Relaxed structures: P6/mmm SrPd5(0001) on I4/mmm Gd2BiO2(001)

3 cells of SrPd5(0001) on 5 of Gd2BiO2(001), with [11-20] along [1-10]; the film is strained by +1.9% and −1.9% in the plane and +0.2% along its normal. The learned potential PET-MAD placed the film on the substrate, for up to three pairs of terminations. DFT then relaxed up to 6 Å on each side of the interface, with the rest of the substrate held and the rest of the film rigid, and the same atoms of each slab alone.

The interface (10 Bi, 20 Gd, 20 O, 45 Pd and 9 Sr atoms), relaxed in r2SCAN+rVV10:
104
Lattice="3.8821 3.8821 0 -11.6463 7.7642 0 0 0 38.4" pbc="T T F"
Bi -3.891 3.882 6.901
Bi -0.009 3.882 6.901
Bi 3.873 3.882 6.901
Bi -7.773 7.764 6.901
Bi -3.891 7.764 6.901
Gd -1.952 1.942 9.364
Gd 1.93 1.942 9.364
Gd -5.835 5.824 9.364
Gd -1.952 5.824 9.364
Gd -5.835 9.706 9.364
O -0.009 1.943 10.468
O -1.95 3.883 10.468
O 1.932 3.883 10.468
O -7.774 5.825 10.468
O -3.891 5.825 10.468
O -0.009 5.825 10.468
O -9.714 7.765 10.468
O -5.832 7.765 10.468
O -1.95 7.765 10.468
O -7.774 9.707 10.468
Gd -3.893 3.885 11.547
Gd -0.011 3.885 11.547
Gd 3.871 3.885 11.547
Gd -7.775 7.767 11.547
Gd -3.893 7.767 11.547
Bi -1.941 1.941 13.747
Bi 1.941 1.941 13.747
Bi -5.823 5.823 13.747
Bi -1.941 5.823 13.747
Bi -5.823 9.705 13.747
Gd 0.007 3.883 15.918
Gd -3.916 3.915 15.953
Gd -7.743 11.627 15.997
Gd -7.748 7.756 16.071
Gd -3.915 7.803 16.055
O -1.944 3.891 17.03
O -0.002 5.83 17.036
O -0.004 1.955 17.075
O -5.83 3.912 17.133
O 1.933 3.892 17.076
O -3.912 5.832 17.118
O -7.778 5.834 17.223
O -9.707 7.742 17.153
O -5.827 7.781 17.224
O -7.74 9.711 17.167
Gd -1.959 1.966 18.145
Gd 1.933 1.949 18.191
Gd -1.938 5.815 18.15
Gd -5.818 5.829 18.331
Gd -5.831 9.725 18.403
Pd -8.33 8.071 20.481
Pd 0.725 0.899 20.598
Pd -2.537 4.185 20.585
Pd -7.672 5.511 20.643
Pd -3.188 6.796 20.57
Pd 2.711 2.884 20.712
Pd -0.57 6.143 20.653
Pd -5.753 7.521 20.677
Pd -1.868 1.585 20.8
Sr 0.101 3.569 22.784
Sr -5.12 4.871 22.791
Pd -2.121 5.708 22.824
Pd -7.324 7.045 22.82
Pd -4.191 7.854 22.837
Pd -9.416 9.062 22.822
Pd -0.683 0.534 22.887
Pd -2.964 2.777 22.873
Sr -6.394 9.986 22.854
Pd -1.861 1.617 25.023
Pd 2.662 2.903 25.017
Pd -2.499 4.213 25.047
Pd -7.68 5.498 25.025
Pd -0.572 6.147 25.025
Pd -3.155 6.793 25.037
Pd -5.744 7.435 25.013
Pd -8.326 8.085 25.045
Pd 0.737 0.975 25.058
Sr 0.082 3.558 27.139
Sr -5.094 4.852 27.139
Sr -6.388 10.028 27.139
Pd -0.778 0.537 27.214
Pd -2.938 2.697 27.213
Pd -2.072 5.713 27.214
Pd -7.248 7.007 27.214
Pd -4.232 7.873 27.213
Pd -9.408 9.167 27.213
Pd 0.731 0.97 29.392
Pd -1.859 1.617 29.384
Pd 2.672 2.912 29.392
Pd -2.504 4.206 29.392
Pd -7.68 5.5 29.392
Pd -0.563 6.146 29.392
Pd -3.153 6.794 29.384
Pd -5.739 7.44 29.392
Pd -8.329 8.088 29.384
Sr 0.082 3.562 31.295
Sr -5.094 4.857 31.295
Sr -6.388 10.033 31.295
Pd -0.799 0.565 31.602
Pd -2.917 2.679 31.601
Pd -2.093 5.742 31.602
Pd -7.27 7.035 31.602
Pd -4.211 7.855 31.601
Pd -9.387 9.149 31.601

The strained slab of P6/mmm SrPd5(0001) alone (45 Pd and 9 Sr atoms), relaxed in r2SCAN+rVV10:
54
Lattice="3.8821 3.8821 0 -11.6463 7.7642 0 0 0 24" pbc="T T F"
Pd -1.864 1.623 6.541
Pd -3.158 6.799 6.541
Pd -8.335 8.093 6.541
Pd 0.722 0.97 6.588
Pd 2.658 2.915 6.595
Pd -2.518 4.209 6.595
Pd -7.694 5.503 6.595
Pd -0.572 6.146 6.588
Pd -5.748 7.44 6.588
Sr 0.073 3.561 8.58
Sr -5.103 4.854 8.58
Sr -6.397 10.031 8.58
Pd -0.801 0.56 8.75
Pd -2.933 2.678 8.75
Pd -2.095 5.737 8.75
Pd -7.271 7.03 8.75
Pd -4.227 7.854 8.75
Pd -9.403 9.148 8.75
Pd 0.72 0.972 10.9
Pd -1.868 1.619 10.917
Pd 2.662 2.913 10.897
Pd -2.515 4.207 10.897
Pd -7.691 5.501 10.897
Pd -0.574 6.148 10.9
Pd -3.162 6.795 10.917
Pd -5.75 7.442 10.9
Pd -8.338 8.089 10.917
Sr 0.072 3.558 13.015
Sr -5.104 4.852 13.015
Sr -6.398 10.028 13.015
Pd -0.788 0.537 13.09
Pd -2.948 2.698 13.089
Pd -2.082 5.713 13.09
Pd -7.258 7.007 13.09
Pd -4.242 7.874 13.089
Pd -9.418 9.168 13.089
Pd 0.721 0.97 15.268
Pd -1.868 1.618 15.26
Pd 2.663 2.913 15.268
Pd -2.513 4.207 15.268
Pd -7.689 5.5 15.268
Pd -0.573 6.147 15.268
Pd -3.162 6.794 15.26
Pd -5.749 7.441 15.268
Pd -8.338 8.088 15.26
Sr 0.073 3.563 17.171
Sr -5.103 4.857 17.171
Sr -6.397 10.033 17.171
Pd -0.809 0.566 17.478
Pd -2.926 2.68 17.477
Pd -2.103 5.742 17.478
Pd -7.279 7.036 17.478
Pd -4.22 7.856 17.477
Pd -9.396 9.15 17.477

The interface (10 Bi, 20 Gd, 20 O, 45 Pd and 9 Sr atoms), relaxed in r2SCAN+rVV10:
104
Lattice="3.8821 3.8821 0 -11.6463 7.7642 0 0 0 38.4" pbc="T T F"
Gd -1.943 1.944 7.562
Gd 1.939 1.944 7.562
Gd -5.825 5.826 7.562
Gd -1.943 5.826 7.562
Gd -5.825 9.709 7.562
O -0.002 1.945 8.513
O -5.824 3.884 8.516
O -1.942 3.884 8.516
O 1.94 3.884 8.516
O -7.766 5.827 8.513
O -3.884 5.827 8.513
O -0.002 5.827 8.513
O -9.707 7.766 8.516
O -5.825 7.766 8.516
O -7.766 9.709 8.513
Gd -3.886 3.884 9.736
Gd -0.004 3.884 9.736
Gd 3.878 3.884 9.736
Gd -7.768 7.766 9.736
Gd -3.886 7.766 9.736
Bi -1.941 1.941 11.786
Bi 1.941 1.941 11.786
Bi -5.823 5.823 11.786
Bi -1.941 5.823 11.786
Bi -5.823 9.705 11.786
Gd -3.873 7.76 13.769
Gd -3.827 3.831 13.893
Gd -7.816 7.825 13.858
Gd -0.037 0.061 14.043
Gd 0.037 3.865 14.072
O -7.777 5.827 14.899
O -3.859 5.823 14.927
O -1.941 7.742 14.94
O -5.823 7.783 14.893
O -1.934 3.872 15.139
O -9.709 7.813 15.106
O -7.791 9.731 15.084
O 0.026 5.832 15.157
O 0.003 1.956 15.297
O 1.949 3.898 15.294
Gd -5.825 5.831 15.945
Gd -1.99 5.874 16.141
Gd -5.783 9.677 16.067
Gd -9.653 9.687 16.349
Gd -1.966 1.991 16.372
Bi -7.487 7.583 18.009
Bi -4.164 4.236 18.182
Bi -4.153 7.645 18.364
Bi -0.346 4.201 18.575
Bi -7.269 11.13 18.679
Pd -2.415 2.792 19.679
Pd 0.193 1.876 19.786
Pd 1.987 3.977 19.798
Pd -8.88 6.265 19.826
Pd -8.776 9.117 19.794
Pd -1.295 6.333 19.856
Pd -6.405 4.942 20.057
Pd -3.824 5.744 20.315
Pd -6.1 7.731 20.27
Pd -1.391 1.575 22.034
Pd -3.625 3.614 22.017
Pd 1.647 2.34 22.053
Pd -8.033 7.866 22.087
Pd -4.546 8.887 22.119
Pd -2.507 6.989 22.177
Sr -0.532 4.506 22.305
Sr -7.049 10.931 22.296
Sr -5.582 5.972 22.784
Pd 0.146 1.954 24.305
Pd -2.423 2.616 24.291
Pd 2.079 3.91 24.29
Pd -3.02 5.201 24.277
Pd -6.332 8.486 24.279
Pd -8.924 9.089 24.316
Pd -8.292 6.517 24.374
Pd -1.089 7.126 24.388
Pd -3.699 7.818 24.415
Pd -1.345 1.541 26.535
Pd 1.671 2.407 26.534
Pd -3.506 3.701 26.534
Sr -0.485 4.562 26.459
Sr -5.661 5.856 26.459
Pd -2.639 6.717 26.535
Pd -7.815 8.011 26.535
Pd -4.8 8.877 26.534
Sr -6.955 11.032 26.459
Pd 0.164 1.974 28.712
Pd -2.426 2.622 28.705
Pd 2.105 3.916 28.712
Pd -3.071 5.21 28.712
Pd -8.247 6.504 28.712
Pd -1.13 7.15 28.712
Pd -3.72 7.798 28.705
Pd -6.307 8.444 28.712
Pd -8.896 9.092 28.705
Sr -0.485 4.567 30.616
Sr -5.661 5.861 30.616
Sr -6.955 11.037 30.616
Pd -1.367 1.57 30.923
Pd 1.692 2.389 30.921
Pd -3.484 3.683 30.921
Pd -2.661 6.746 30.923
Pd -7.837 8.04 30.923
Pd -4.778 8.86 30.921

The interface (10 Bi, 20 Gd, 20 O, 45 Pd and 9 Sr atoms), relaxed in r2SCAN+rVV10:
104
Lattice="3.8821 3.8821 0 -11.6463 7.7642 0 0 0 38.4" pbc="T T F"
Bi -3.891 3.882 6.852
Bi -0.009 3.882 6.852
Bi 3.873 3.882 6.852
Bi -7.773 7.764 6.852
Bi -3.891 7.764 6.852
Gd -1.952 1.942 9.316
Gd 1.93 1.942 9.316
Gd -5.835 5.824 9.316
Gd -1.952 5.824 9.316
Gd -5.835 9.706 9.316
O -0.009 1.943 10.42
O -1.95 3.883 10.42
O 1.932 3.883 10.42
O -7.774 5.825 10.42
O -3.891 5.825 10.42
O -0.009 5.825 10.42
O -9.714 7.765 10.42
O -5.832 7.765 10.42
O -1.95 7.765 10.42
O -7.774 9.707 10.42
Gd -3.893 3.885 11.499
Gd -0.011 3.885 11.499
Gd 3.871 3.885 11.499
Gd -7.775 7.767 11.499
Gd -3.893 7.767 11.499
Bi -1.941 1.941 13.699
Bi 1.941 1.941 13.699
Bi -5.823 5.823 13.699
Bi -1.941 5.823 13.699
Bi -5.823 9.705 13.699
Gd -3.84 3.895 15.941
Gd -0.054 3.865 15.938
Gd -7.766 7.769 15.941
Gd -3.828 7.836 15.892
Gd -7.819 11.577 15.897
O -0.061 1.88 16.997
O -0.007 5.82 17.038
O -3.828 5.886 16.988
O -9.749 7.723 16.993
O -5.779 7.812 16.986
O 1.89 3.831 17.056
O -5.781 3.933 17.067
O -7.738 5.85 17.127
O -7.792 9.684 17.138
O -1.946 3.881 17.184
Gd 1.83 1.853 18.129
Gd -5.716 5.922 18.123
Gd -1.971 1.857 18.181
Gd -1.927 5.9 18.186
Gd -5.819 9.706 18.196
Pd -9.124 7.591 20.521
Pd -6.333 7.854 20.521
Pd 0.356 1.798 20.591
Pd 0.957 4.615 20.596
Pd -4.191 5.855 20.578
Pd -0.825 6.931 20.584
Sr -7.191 5.005 21.331
Sr -8.263 10.416 21.345
Sr -1.891 3.843 21.419
Pd -5.784 9.653 22.846
Pd -1.247 1.262 22.891
Pd 0.041 5.774 22.921
Pd -2.557 6.405 22.881
Pd -5.16 7.046 22.884
Pd -7.726 7.71 22.916
Pd -10.291 8.378 22.889
Pd 0.723 3.188 22.958
Pd -4.525 4.474 22.953
Pd 0.243 1.653 25.12
Pd 1.132 4.706 25.128
Pd -4.05 6.006 25.117
Pd -1.058 6.837 25.126
Pd -9.247 7.265 25.108
Pd -6.207 8.157 25.107
Sr -1.904 3.83 25.31
Sr -7.074 5.135 25.281
Sr -8.378 10.287 25.287
Pd -1.256 1.24 27.322
Pd 0.686 3.183 27.321
Pd -4.49 4.477 27.321
Pd 0.036 5.77 27.312
Pd -2.55 6.416 27.322
Pd -5.14 7.064 27.312
Pd -7.726 7.71 27.322
Pd -10.316 8.358 27.312
Pd -5.784 9.653 27.321
Pd 0.265 1.67 29.482
Pd 1.11 4.706 29.484
Pd -4.066 6 29.484
Pd -1.029 6.846 29.482
Pd -9.242 7.294 29.484
Pd -6.205 8.14 29.482
Sr -1.901 3.836 29.569
Sr -7.077 5.13 29.569
Sr -8.371 10.306 29.569
Pd -1.259 1.252 31.667
Pd 0.688 3.186 31.665
Pd -4.488 4.48 31.665
Pd 0.032 5.773 31.703
Pd -2.553 6.428 31.667
Pd -5.144 7.067 31.703
Pd -7.729 7.722 31.667
Pd -10.321 8.361 31.703
Pd -5.782 9.656 31.665

The strained slab of P6/mmm SrPd5(0001) alone (45 Pd and 9 Sr atoms), relaxed in r2SCAN+rVV10:
54
Lattice="3.8821 3.8821 0 -11.6463 7.7642 0 0 0 24" pbc="T T F"
Pd 0.265 1.639 6.496
Pd 1.111 4.731 6.495
Pd -4.104 5.986 6.496
Pd -1.001 6.844 6.496
Pd -9.25 7.309 6.496
Pd -6.216 8.099 6.496
Sr -1.892 3.84 6.821
Sr -7.095 5.107 6.818
Sr -8.376 10.297 6.822
Pd -1.256 1.241 8.727
Pd 0.687 3.18 8.717
Pd -4.492 4.472 8.732
Pd 0.038 5.768 8.735
Pd -2.552 6.413 8.713
Pd -5.142 7.058 8.736
Pd -7.73 7.703 8.728
Pd -10.317 8.354 8.736
Pd -5.79 9.646 8.717
Pd 0.248 1.673 10.91
Pd 1.116 4.683 10.909
Pd -4.052 5.984 10.909
Pd -1.054 6.841 10.909
Pd -9.236 7.27 10.909
Pd -6.223 8.143 10.91
Sr -1.908 3.822 10.988
Sr -7.079 5.12 10.988
Sr -8.376 10.294 10.989
Pd -1.258 1.233 13.095
Pd 0.684 3.176 13.094
Pd -4.492 4.47 13.094
Pd 0.034 5.763 13.086
Pd -2.552 6.409 13.095
Pd -5.142 7.057 13.086
Pd -7.728 7.703 13.095
Pd -10.318 8.351 13.086
Pd -5.786 9.646 13.094
Pd 0.263 1.663 15.256
Sr -1.903 3.829 15.343
Pd 1.108 4.699 15.258
Sr -7.079 5.123 15.343
Pd -4.068 5.993 15.258
Pd -1.031 6.839 15.256
Pd -9.245 7.287 15.258
Pd -6.208 8.133 15.256
Sr -8.373 10.299 15.343
Pd -1.261 1.245 17.441
Pd 0.686 3.179 17.439
Pd -4.49 4.473 17.439
Pd -2.555 6.421 17.441
Pd -7.731 7.715 17.441
Pd -5.784 9.649 17.439
Pd 0.029 5.766 17.477
Pd -5.147 7.06 17.477
Pd -10.323 8.354 17.477
